Relaxed surfaces of ZrNiSi (Pnma)

Miller indices refer to the conventional cell with roughly a = 6.5 Å, b = 3.8 Å, c = 7.2 Å. A slab's termination, or an adsorbate's site, needn't be the most stable one. Unless it was free, the lattice is the bulk crystal's, which may come from another functional.

A (101) slab with H added as an adsorbate (HNi16Si16Zr16), relaxed in RPBE with the first 24 atoms held:
49
Lattice="7.6752 0 0 0 9.8333 0 0 0 23.2032" pbc="T T F"
Zr 2.878 2.047 6.538
Zr 6.716 2.047 6.538
Si 0.959 0.098 6.571
Si 4.797 0.098 6.571
Zr 0.959 7.012 6.61
Zr 4.797 7.012 6.61
Ni 2.878 5.152 7.143
Ni 6.716 5.152 7.143
Si 0.959 3.918 7.213
Si 4.797 3.918 7.213
Ni 2.878 8.982 7.281
Ni 6.716 8.982 7.281
Ni 0.959 1.738 8.394
Ni 4.797 1.738 8.394
Si 2.878 6.971 8.567
Si 6.716 6.971 8.567
Ni 0.959 5.727 9.029
Ni 4.797 5.727 9.029
Zr 2.878 3.717 9.428
Zr 6.716 3.717 9.428
Zr 0.959 8.758 9.4
Zr 4.797 8.758 9.4
Si 2.878 0.938 9.452
Si 6.716 0.938 9.452
Zr 0.959 1.773 11.305
Zr 4.797 1.785 11.271
Si 0.959 4.554 11.251
Si 4.797 4.561 11.257
Zr 2.882 6.565 11.3
Zr 6.712 6.565 11.3
Ni 2.878 9.602 11.708
Ni 6.716 9.602 11.708
Si 0.959 8.34 12.093
Si 4.797 8.344 12.159
Ni 2.878 3.752 12.302
Ni 6.716 3.752 12.302
Ni 0.959 6.326 13.39
Ni 4.797 6.328 13.414
Si 2.892 1.595 13.482
Si 6.702 1.595 13.482
Ni 0.959 0.328 13.612
Ni 4.797 0.338 13.569
Si 2.877 5.399 14.132
Si 6.717 5.399 14.132
Zr 2.85 8.307 14.106
Zr 6.744 8.307 14.106
Zr 0.959 3.459 14.178
Zr 4.797 3.454 14.165
H 0.959 9.161 14.956
